Relaxed point defects in Ti3Se (Cmcm)

Each is one defect in a periodic cell, named by the atoms that it adds and removes. Nearby atoms may have rearranged, and its site needn't be the most stable one. Unless it was free, the lattice is the bulk crystal's, which may come from another functional.

One interstitial S atom (SSe16Ti48), relaxed in r2SCAN with the lattice free:
65
Lattice="-6.8525 0.0268 -8.0093 6.8526 9.6366 -0.0323 13.7051 19.3267 -16.0832" pbc="T T T"
Ti 11.987 24.622 -22.151
Se 13.713 26.707 -22.147
Ti 10.295 22.818 -20.448
Ti 15.421 27.65 -20.448
Ti 8.568 20.615 -19.784
Ti 13.694 25.446 -19.783
Se 5.165 16.774 -18.109
Ti 6.867 18.797 -18.096
Ti 10.269 18.797 -18.096
Se 10.276 21.557 -18.084
Ti 12.002 23.643 -18.081
Se 15.421 26.365 -18.113
Ti 17.138 25.423 -16.451
Ti 6.851 15.787 -16.419
Ti 8.568 20.545 -16.41
Ti 12.011 20.591 -16.427
Ti 8.568 17.951 -15.75
Ti 11.978 18.011 -15.763
Ti 13.703 22.814 -15.771
Ti 3.433 13.039 -15.65
Ti 5.149 14.959 -14.109
Se 6.844 17.029 -14.085
Se 10.292 17.029 -14.085
Ti 10.292 19.773 -14.069
Ti 13.719 19.804 -14.094
Se 15.421 21.873 -14.109
Se 5.165 12.19 -14.049
Ti 8.568 14.985 -14.032
Ti 8.568 17.984 -12.457
Ti 3.457 13.146 -12.397
Ti 6.841 13.155 -12.407
Ti 12.019 17.986 -12.429
Ti 6.826 15.792 -11.752
Ti 10.31 15.792 -11.752
Ti 1.716 10.953 -11.691
Ti 5.166 10.952 -11.719
Ti 8.568 13.971 -10.346
Se 8.568 16.836 -10.164
Se -1.734 7.111 -10.068
Ti -0.008 9.164 -10.08
Ti 3.439 9.164 -10.08
Se 3.44 11.909 -10.064
Se 6.861 11.894 -10.043
Ti 5.134 13.979 -10.039
Ti -0.002 6.263 -8.467
Ti 10.286 15.899 -8.499
Ti 5.125 10.927 -8.385
Ti 1.716 10.986 -8.398
S 8.568 14.456 -8.07
Ti -3.42 3.514 -7.698
Ti 5.158 8.347 -7.722
Ti 1.716 8.392 -7.738
Ti 6.85 13.012 -7.64
Se 3.423 7.381 -6.064
Ti 3.417 10.141 -6.052
Se -1.734 2.527 -6.007
Ti 6.844 10.11 -6.027
Se 8.568 12.075 -5.975
Ti 1.716 5.303 -5.761
Ti -0.026 3.482 -4.355
Ti 5.117 8.323 -4.388
Ti -1.735 1.288 -3.678
Ti 3.442 6.119 -3.7
Ti 1.716 4.29 -2.075
Se -0.009 2.245 -2.022
